Zn3TlFeO6 (R3m)

This crystal was derived from Zn3InFeO6 (R3m; itself a constructed crystal) by replacing In by Tl.

The geometry is from PBEsol (Quantum ESPRESSO, 50 Ry cutoff) under symmetry constraints. Values from the machine-learned potential PET-OMat-S and r2SCAN (VASP) follow a separate relaxation.

Computing times, on virtual CPUs of a shared Intel Xeon server
Method | k-points | One run
PBEsol (Quantum ESPRESSO) | 11×11×11 | 12 min on 16 CPUs
r2SCAN (VASP) | 11×11×11 | not given
PET-OMat-S | n/a | under 1 s on 1 CPU
One run is the wall time to compute the 11-atom cell from scratch, at fixed geometry with those k-points, plus any analysis of its bands, orbitals and charges, which differs between methods.

PBEsol often misses the gap of magnetic compounds like this one. The density of states is a broadened average over interpolated bands, and can be 20% or more from the value at the Fermi level itself. The spins were started parallel, and another order may lie lower.

data_Zn3TlFeO6
_symmetry_space_group_name_H-M 'R3m'
_symmetry_Int_Tables_number 160
_cell_length_a 3.314
_cell_length_b 3.314
_cell_length_c 41.48
_cell_angle_alpha 90
_cell_angle_beta 90
_cell_angle_gamma 120
loop_
_atom_site_label
_atom_site_fract_x
_atom_site_fract_y
_atom_site_fract_z
O1 0 0 0.0635
O2 0 0 0.1704
O3 0 0 0.3512
O4 0 0 0.4425
O5 0 0 0.5653
O6 0 0 0.9568
Fe1 0 0 0.3967
Zn1 0 0 0.0033
Zn2 0 0 0.1232
Zn3 0 0 0.5184
Tl1 0 0 0.2608

Property | Method and value
Formation energy (eV/atom) | PBEsol gives −1.231
Spin moment per atom (μB) | PBEsol gives 0.27, r2SCAN gives 0.45
Volume per atom (Å³) | PBEsol gives 11.95, PET-OMat-S gives 12.84
Bulk modulus (GPa) | PET-OMat-S gives 131
Density of states within 0.4 eV of E_F (states/eV per atom) | PBEsol gives 0.29

It has no band gap in PBEsol, and the states at the Fermi level are mainly Fe d. PBEsol+DMFT in the program w2dynamics has no result, as its moments came out too far above those with which the cell was relaxed.

At 0 K, PET-OMat-S finds no imaginary vibration in a supercell of 44 atoms.